Relaxed crystal structures

CsPF6 (F-43m), relaxed in r2SCAN:
{"group": "F-43m", "cell": {"a": 8.935}, "sites": [["Cs", "4c", 0.25, 0.25, 0.25], ["P", "4a", 0, 0, 0], ["F", "24f", 0.1812, 0, 0]]}

BaSiF6 (F-43m), relaxed in r2SCAN:
{"group": "F-43m", "cell": {"a": 7.964}, "sites": [["Ba", "4c", 0.25, 0.25, 0.25], ["Si", "4a", 0, 0, 0], ["F", "24f", 0.2127, 0, 0]]}

RaSnF6 (F-43m), relaxed in r2SCAN:
{"group": "F-43m", "cell": {"a": 8.465}, "sites": [["Ra", "4c", 0.25, 0.25, 0.25], ["Sn", "4a", 0, 0, 0], ["F", "24f", 0.2324, 0, 0]]}

BaSnF6 (F-43m), relaxed in r2SCAN:
{"group": "F-43m", "cell": {"a": 8.286}, "sites": [["Ba", "4c", 0.25, 0.25, 0.25], ["Sn", "4a", 0, 0, 0], ["F", "24f", 0.2371, 0, 0]]}

NaPF6 (Fm-3m), relaxed in r2SCAN:
{"group": "Fm-3m", "cell": {"a": 7.759}, "sites": [["Na", "4a", 0, 0, 0], ["P", "4b", 0.5, 0.5, 0.5], ["F", "24e", 0.292, 0, 0]]}

RaSiF6 (F-43m), relaxed in r2SCAN:
{"group": "F-43m", "cell": {"a": 8.174}, "sites": [["Ra", "4c", 0.25, 0.25, 0.25], ["Si", "4a", 0, 0, 0], ["F", "24f", 0.2074, 0, 0]]}

AgNbF6 (Fm-3m), relaxed in r2SCAN:
{"group": "Fm-3m", "cell": {"a": 8.689}, "sites": [["Ag", "4a", 0, 0, 0], ["Nb", "4b", 0.5, 0.5, 0.5], ["F", "24e", 0.2807, 0, 0]]}

TlNbF6 (Fm-3m), relaxed in r2SCAN:
{"group": "Fm-3m", "cell": {"a": 9.423}, "sites": [["Tl", "4a", 0, 0, 0], ["Nb", "4b", 0.5, 0.5, 0.5], ["F", "24e", 0.2978, 0, 0]]}

RaTiF6 (F-43m), relaxed in PBEsol:
{"group": "F-43m", "cell": {"a": 8.284}, "sites": [["Ra", "4c", 0.25, 0.25, 0.25], ["Ti", "4a", 0, 0, 0], ["F", "24f", 0.2253, 0, 0]]}

NaIF6 (Fm-3m), relaxed in r2SCAN:
{"group": "Fm-3m", "cell": {"a": 8.546}, "sites": [["Na", "4a", 0, 0, 0], ["I", "4b", 0.5, 0.5, 0.5], ["F", "24e", 0.2669, 0, 0]]}

NaSbF6 (P21/c), relaxed in r2SCAN:
{"group": "P2_1/n", "cell": {"a": 5.497, "b": 5.804, "c": 8.003, "beta": 90.5}, "sites": [["Sb", "2a", 0, 0, 0], ["Na", "2d", 0, 0, 0.5], ["F", "4e", 0.1038, 0.0223, 0.2256], ["F", "4e", 0.1713, 0.2737, 0.9493], ["F", "4e", 0.7203, 0.1763, 0.0503]]}
